Relaxed point defects in TiTaC2 (R-3m)

Each is one defect in a periodic cell, named by the atoms that it adds and removes. Nearby atoms may have rearranged, and its site needn't be the most stable one. Unless it was free, the lattice is the bulk crystal's, which may come from another functional.

P in place of one C atom (C29PTa15Ti15), relaxed in r2SCAN:
60
Lattice="4.6713 -6.293 -5.0697 3.1142 -7.192 5.0697 -7.7855 -0.899 -5.0697" pbc="T T T"
Ta -1.466 -8.139 -7.689
Ta -3.107 -5.294 -7.693
C -1.559 -9.898 -6.326
C 0.008 -7.186 -6.329
C -4.67 -4.487 -6.319
P -3.112 -7.192 -6.232
Ti 0.007 -8.993 -5.066
Ti 1.57 -6.29 -5.096
Ti -3.113 -3.587 -5.06
Ti -1.423 -6.209 -4.991
C 1.561 -13.483 -3.831
C -0.004 -10.762 -3.841
C 3.11 -10.787 -3.823
C -1.555 -8.092 -3.81
C 1.532 -8.1 -3.841
C 4.67 -8.092 -3.827
C -3.109 -5.389 -3.812
C 0.025 -5.381 -3.797
C 3.115 -5.393 -3.826
C -4.646 -2.711 -3.842
C -1.554 -2.699 -3.82
Ta 3.031 -7.246 -2.625
Ta 3.129 -12.586 -2.545
Ta -1.563 -9.88 -2.515
Ta 1.565 -9.892 -2.529
Ta 4.671 -9.9 -2.543
Ta -3.117 -7.19 -2.536
Ta -0.009 -7.189 -2.511
Ta -4.661 -4.5 -2.521
Ta -1.561 -4.483 -2.516
Ta 1.549 -4.492 -2.531
Ta -3.1 -1.795 -2.533
C 1.567 -11.682 -1.258
C 4.672 -11.688 -1.25
C -3.115 -8.988 -1.255
C 0 -8.99 -1.255
C -4.671 -6.294 -1.255
C -1.561 -6.294 -1.252
C -3.115 -3.596 -1.252
C -1.557 -0.898 -1.25
C 3.106 -8.996 -1.25
C 1.55 -6.298 -1.247
C -0.003 -3.593 -1.245
Ti 3.11 -10.787 -0.005
Ti 6.229 -10.801 -0.021
Ti -1.547 -8.081 -0.004
Ti 1.546 -8.091 0.007
Ti -3.094 -5.392 -0.012
Ti -0.017 -5.394 0.001
Ti -1.553 -2.711 -0.018
Ti 1.541 -2.693 -0.014
Ti 4.661 -8.249 0.076
Ti 2.976 -5.321 0.074
C 0.002 -7.195 1.247
C 4.673 -9.917 1.273
C 3.109 -7.197 1.26
C 1.532 -4.48 1.27
Ta 3.095 -8.991 2.544
Ta 1.549 -6.301 2.535
Ti 3.114 -7.193 5.054
